Relaxed structures: P4/nmm ThOTe(001) on P63/mmc WSe2(0001)

5 cells of ThOTe(001) on 9 of WSe2(0001), with [110] along [1-100]; the film is strained by +1.7% and −2.2% in the plane and +1.0% along its normal. The learned potential PET-MAD placed the film on the substrate, for up to three pairs of terminations. DFT then relaxed up to 6 Å on each side of the interface, with the rest of the substrate held and the rest of the film rigid, and the same atoms of each slab alone.

The interface (30 O, 72 Se, 30 Te, 30 Th and 36 W atoms), relaxed in r2SCAN+rVV10:
198
Lattice="0 5.7146 0 -14.8469 -2.8573 0 0 0 61.44" pbc="T T F"
Se -13.191 -1.912 6.862
Se -14.841 0.946 6.862
Se -11.541 0.946 6.862
Se -8.242 0.946 6.862
Se -4.942 0.946 6.862
Se -1.643 0.946 6.862
Se -9.892 3.803 6.862
Se -6.592 3.803 6.862
Se -3.293 3.803 6.862
W -14.843 -0.959 8.525
W -11.544 -0.959 8.525
W -8.245 -0.959 8.525
W -13.194 1.898 8.525
W -9.894 1.898 8.525
W -6.595 1.898 8.525
W -3.296 1.898 8.525
W -4.945 4.755 8.525
W -1.646 4.755 8.525
Se -13.193 -1.912 10.186
Se -14.843 0.945 10.186
Se -11.544 0.945 10.186
Se -8.245 0.945 10.186
Se -4.945 0.945 10.186
Se -1.646 0.945 10.186
Se -9.894 3.803 10.186
Se -6.595 3.802 10.186
Se -3.296 3.803 10.186
Se -11.548 -0.952 13.502
Se -8.248 -0.952 13.502
Se -4.949 -0.952 13.502
Se -13.197 1.905 13.502
Se -9.898 1.905 13.502
Se -6.599 1.905 13.502
Se -3.299 1.905 13.502
Se 0 1.905 13.502
Se -1.65 4.762 13.502
W -13.197 -1.905 15.168
W -9.898 -1.905 15.168
W -11.548 0.952 15.168
W -8.248 0.952 15.168
W -4.949 0.952 15.168
W -1.65 0.952 15.168
W -6.599 3.81 15.168
W -3.299 3.81 15.168
W 0 3.81 15.168
Se -11.548 -0.952 16.834
Se -8.248 -0.952 16.834
Se -4.949 -0.952 16.834
Se -13.197 1.905 16.834
Se -9.898 1.905 16.834
Se -6.599 1.905 16.834
Se -3.299 1.905 16.834
Se 0 1.905 16.834
Se -1.65 4.762 16.834
Se -13.197 -1.905 20.043
Se -9.898 -1.905 20.043
Se -11.548 0.952 20.043
Se -8.248 0.952 20.043
Se -4.949 0.952 20.043
Se -1.65 0.952 20.043
Se -6.599 3.81 20.043
Se -3.299 3.81 20.043
Se 0 3.81 20.043
W -11.548 -0.952 21.71
W -8.248 -0.952 21.71
W -4.949 -0.952 21.71
W -13.197 1.905 21.71
W -9.898 1.905 21.71
W -6.599 1.905 21.71
W -3.299 1.905 21.71
W 0 1.905 21.71
W -1.65 4.762 21.71
Se -13.197 -1.905 23.376
Se -9.898 -1.905 23.376
Se -11.548 0.952 23.376
Se -8.248 0.952 23.376
Se -4.949 0.952 23.376
Se -1.65 0.952 23.376
Se -6.599 3.81 23.376
Se -3.299 3.81 23.376
Se 0 3.81 23.376
Se -11.547 -0.955 26.627
Se -8.253 -0.956 26.629
Se -13.199 1.903 26.627
Se -9.898 1.9 26.63
Se -6.601 1.903 26.627
Se -3.298 1.901 26.628
Se -0.004 1.902 26.627
Se -4.95 4.76 26.627
Se -1.652 4.757 26.63
W -13.199 -1.904 28.29
W -11.549 0.949 28.293
W -8.247 0.947 28.296
W -1.65 0.947 28.297
W -4.949 0.952 28.291
W -9.901 3.804 28.296
W -6.601 3.809 28.291
W -3.303 3.804 28.295
W -0.001 3.806 28.294
Se -11.551 -0.954 29.96
Se -8.252 -0.961 29.961
Se -4.954 -0.949 29.956
Se -13.198 1.911 29.954
Se -9.898 1.894 29.96
Se -6.597 1.908 29.956
Se -3.299 1.897 29.961
Se 0 1.902 29.96
Se -1.653 4.751 29.96
Te -13.23 0.489 33.502
Te -7.292 0.496 33.502
Te -1.353 0.508 33.503
Te -10.261 3.364 33.503
Te -4.322 3.353 33.502
Th -13.231 -2.359 35.091
Th -10.261 0.499 35.09
Th -4.323 0.498 35.091
Th -7.293 3.356 35.091
Th -1.354 3.357 35.09
O -14.714 -0.931 36.364
O -11.746 -0.93 36.364
O -8.776 -0.93 36.363
O -5.807 -0.931 36.361
O -14.715 1.927 36.359
O -11.745 1.927 36.36
O -8.776 1.927 36.361
O -5.806 1.926 36.362
O -2.838 1.928 36.363
O -2.837 4.785 36.361
Th -13.231 0.497 37.638
Th -7.292 0.498 37.638
Th -1.353 0.498 37.638
Th -10.261 3.356 37.638
Th -4.322 3.355 37.638
Te -13.23 -2.36 39.135
Te -10.261 0.498 39.135
Te -4.322 0.498 39.135
Te -7.292 3.355 39.135
Te -1.353 3.355 39.135
Te -13.229 0.498 41.302
Te -7.29 0.498 41.302
Te -1.351 0.498 41.302
Te -10.259 3.355 41.302
Te -4.321 3.355 41.302
Th -13.228 -2.361 42.807
Th -10.259 0.497 42.807
Th -4.32 0.497 42.807
Th -7.29 3.354 42.807
Th -1.351 3.354 42.807
O -14.715 -0.931 44.09
O -11.744 -0.929 44.09
O -8.776 -0.931 44.09
O -5.805 -0.929 44.09
O -14.713 1.928 44.09
O -11.745 1.926 44.09
O -8.775 1.928 44.09
O -5.806 1.926 44.09
O -2.836 1.928 44.09
O -2.837 4.784 44.09
Th -13.229 0.499 45.373
Th -7.29 0.499 45.373
Th -1.352 0.499 45.373
Th -10.26 3.356 45.373
Th -4.321 3.356 45.373
Te -13.23 -2.36 46.879
Te -10.261 0.498 46.879
Te -4.322 0.498 46.879
Te -7.292 3.355 46.879
Te -1.353 3.355 46.879
Te -13.229 0.498 49.046
Te -7.29 0.498 49.046
Te -1.351 0.498 49.046
Te -10.259 3.355 49.046
Te -4.321 3.355 49.046
Th -13.231 -2.36 50.528
Th -10.262 0.498 50.528
Th -4.323 0.498 50.528
Th -7.293 3.355 50.528
Th -1.354 3.355 50.528
O -14.713 -0.93 51.8
O -11.743 -0.93 51.799
O -8.774 -0.93 51.8
O -5.804 -0.93 51.799
O -14.712 1.928 51.799
O -11.743 1.928 51.8
O -8.773 1.928 51.799
O -5.805 1.928 51.8
O -2.834 1.928 51.799
O -2.835 4.785 51.8
Th -13.23 0.498 53.046
Th -7.291 0.498 53.046
Th -1.353 0.498 53.046
Th -10.261 3.355 53.046
Th -4.322 3.355 53.046
Te -13.229 -2.36 54.608
Te -10.26 0.498 54.608
Te -4.321 0.498 54.608
Te -7.29 3.355 54.608
Te -1.351 3.355 54.608

The strained slab of P4/nmm ThOTe(001) alone (30 O, 30 Te and 30 Th atoms), relaxed in r2SCAN+rVV10:
90
Lattice="0 5.7146 0 -14.8469 -2.8573 0 0 0 34.56" pbc="T T F"
Te -13.229 0.492 6.692
Te -7.29 0.492 6.692
Te -1.352 0.492 6.692
Te -10.26 3.349 6.692
Te -4.321 3.349 6.692
Th -13.23 -2.365 8.287
Th -10.26 0.492 8.287
Th -4.321 0.492 8.287
Th -7.291 3.349 8.287
Th -1.352 3.349 8.287
O -14.713 -0.937 9.555
O -11.744 -0.937 9.555
O -8.775 -0.937 9.555
O -5.806 -0.937 9.555
O -14.714 1.92 9.555
O -11.744 1.92 9.555
O -8.775 1.92 9.555
O -5.805 1.92 9.555
O -2.836 1.92 9.555
O -2.836 4.777 9.555
Th -13.229 0.491 10.835
Th -7.291 0.491 10.834
Th -1.351 0.491 10.835
Th -10.26 3.349 10.835
Th -4.321 3.349 10.835
Te -13.229 -2.366 12.327
Te -10.26 0.491 12.327
Te -4.321 0.491 12.327
Te -7.29 3.349 12.327
Te -1.351 3.349 12.327
Te -13.227 0.492 14.494
Te -7.288 0.492 14.494
Te -1.35 0.492 14.494
Te -10.258 3.349 14.494
Te -4.319 3.349 14.494
Th -13.227 -2.367 15.999
Th -10.258 0.49 15.999
Th -4.319 0.49 15.999
Th -7.288 3.348 15.999
Th -1.349 3.348 15.999
O -14.713 -0.937 17.283
O -11.742 -0.935 17.283
O -8.774 -0.937 17.283
O -5.804 -0.935 17.283
O -14.712 1.922 17.283
O -11.744 1.92 17.283
O -8.773 1.922 17.283
O -5.805 1.92 17.283
O -2.834 1.922 17.283
O -2.835 4.777 17.283
Th -13.228 0.492 18.566
Th -7.289 0.492 18.566
Th -1.35 0.492 18.566
Th -10.258 3.35 18.566
Th -4.32 3.35 18.566
Te -13.229 -2.366 20.072
Te -10.26 0.491 20.072
Te -4.321 0.491 20.072
Te -7.29 3.349 20.072
Te -1.351 3.349 20.072
Te -13.227 0.492 22.238
Te -7.288 0.492 22.238
Te -1.35 0.492 22.238
Te -10.258 3.349 22.238
Te -4.319 3.349 22.238
Th -13.23 -2.366 23.72
Th -10.261 0.491 23.72
Th -4.322 0.491 23.72
Th -7.291 3.348 23.72
Th -1.352 3.348 23.72
O -14.711 -0.936 24.993
O -11.741 -0.936 24.991
O -8.772 -0.936 24.993
O -5.802 -0.936 24.991
O -14.711 1.921 24.991
O -11.742 1.921 24.993
O -8.772 1.921 24.991
O -5.803 1.921 24.993
O -2.833 1.921 24.991
O -2.834 4.779 24.993
Th -13.229 0.492 26.238
Th -7.29 0.492 26.238
Th -1.351 0.492 26.238
Th -10.259 3.349 26.238
Th -4.32 3.349 26.238
Te -13.228 -2.366 27.8
Te -10.258 0.491 27.8
Te -4.319 0.491 27.8
Te -7.289 3.349 27.8
Te -1.35 3.348 27.8
